Relaxed surfaces of CsS3Se3 (P-1)

Miller indices refer to the conventional cell with roughly a = 10.8 Å, b = 6.9 Å, c = 12.2 Å, alpha = 102.8°, beta = 89.1°, gamma = 99.4°. A slab's termination, or an adsorbate's site, needn't be the most stable one. Unless it was free, the lattice is the bulk crystal's, which may come from another functional.

A (001) slab (4 Cs, 12 S and 12 Se atoms), relaxed in r2SCAN+rVV10 with the first 9 atoms held:
28
Lattice="6.9075 0 0 -1.4357 10.3434 0 0 0 27.9197" pbc="T T F"
Se 1.935 7.625 12.91
Cs 4.392 10.258 13.414
S 2.432 0.803 13.691
Se 5.646 5.468 13.917
Se 0.675 9.086 14.331
S 4.421 3.666 14.44
S 2.487 4.363 14.564
S 5.544 6.58 15.922
S 3.61 7.277 16.046
S 4.033 0.288 8.3
S -1 9.816 8.276
Se 3.92 8.853 8.367
S 0.702 0.236 10.172
S 4.237 1.054 10.197
Se 6.241 2.058 10.168
Se 5.794 6.981 10.722
Se 1.114 7.772 10.699
Cs 2.392 4.085 11.228
S 5.857 4.847 11.164
Se 0.39 1.909 16.319
Se 2.393 5.493 16.618
S -1.369 10.162 16.877
Cs 3.6 0.743 17.08
Se 6.075 3.382 17.739
Cs 5.733 7.019 19.225
S 2.26 6.22 19.34
Se 2.279 4.096 19.826
Se 0.067 3.318 19.936
